Crystal record: CaReF6 (R-3m)

CaReF6 was derived from BaReF6 (R-3m; itself a constructed crystal) by replacing Ba by Ca.

Our DFT code relaxed the cell in HSE06, with our DFT code's soft PAW datasets, plane waves to 420 eV, Gaussian smearing of 0.02 eV. That geometry also served for PBEsol+SOC (VASP). A copy was also relaxed with r2SCAN (our DFT code) and the machine-learned potential SevenNet-0.

Computing times, on virtual CPUs of a shared AMD EPYC server
Method | k-points | One run
HSE06 (our DFT code) | 5×5×5 | 54 s on 2 CPUs
r2SCAN (our DFT code) | 5×5×5 | 27 s on 1 CPU
PBEsol+SOC (VASP) | 5×5×5 | not given
TM (VASP) | 5×5×5 | not given
DD-RSH-CAM (our DFT code) | 3×3×3 | 44 s on 1 CPU
SevenNet-0 | n/a | under 1 s on 1 CPU
One run is the wall time to compute the 8-atom cell from scratch, at fixed geometry with those k-points, plus any analysis of its bands, orbitals and charges, which differs between methods. One run of DD-RSH-CAM (our DFT code) leaves out the run for its permittivity.

A machine-learned potential finds that this structure, once disturbed, distorts and gains at least 131 meV per atom. Bulk CaReF6 was computed with parallel spins. At its relaxed geometry under PBEsol, the lower of two antiparallel starts ends within 15 meV per magnetic atom, so the true order is left open.

Trigonal, R-3m (No. 166, hexagonal axes), with a = 7.071 Å, c = 7.177 Å
F 18h (0.4220, 0.2110, 0.007)
Ca 3a (0, 0, 0)
Re 3b (0, 0, 1/2)

Re has 6 F at 1.95 Å.

At 0 K, PBEsol in our DFT code finds it unstable against strain.

Property | HSE06 | r2SCAN | PBEsol+SOC | SevenNet-0
Band gap (eV) | 4.06 | 2.58 | 1.18 | n/a
Formation energy (eV/atom) | −2.853 | −2.968 | n/a | −2.595
Spin moment per atom (μB) | 0.38 | 0.38 | 0.36 | n/a
Volume per atom (Å³) | 12.95 | 12.63 | n/a | 13.32
Highest TO phonon at Γ (cm⁻¹) | n/a | n/a | n/a | 630

The hybrid DD-RSH-CAM in our DFT code disagrees on the band gap, giving 7.60 eV. TASK in the program GPAW has no result, as it didn't converge within the allowed steps.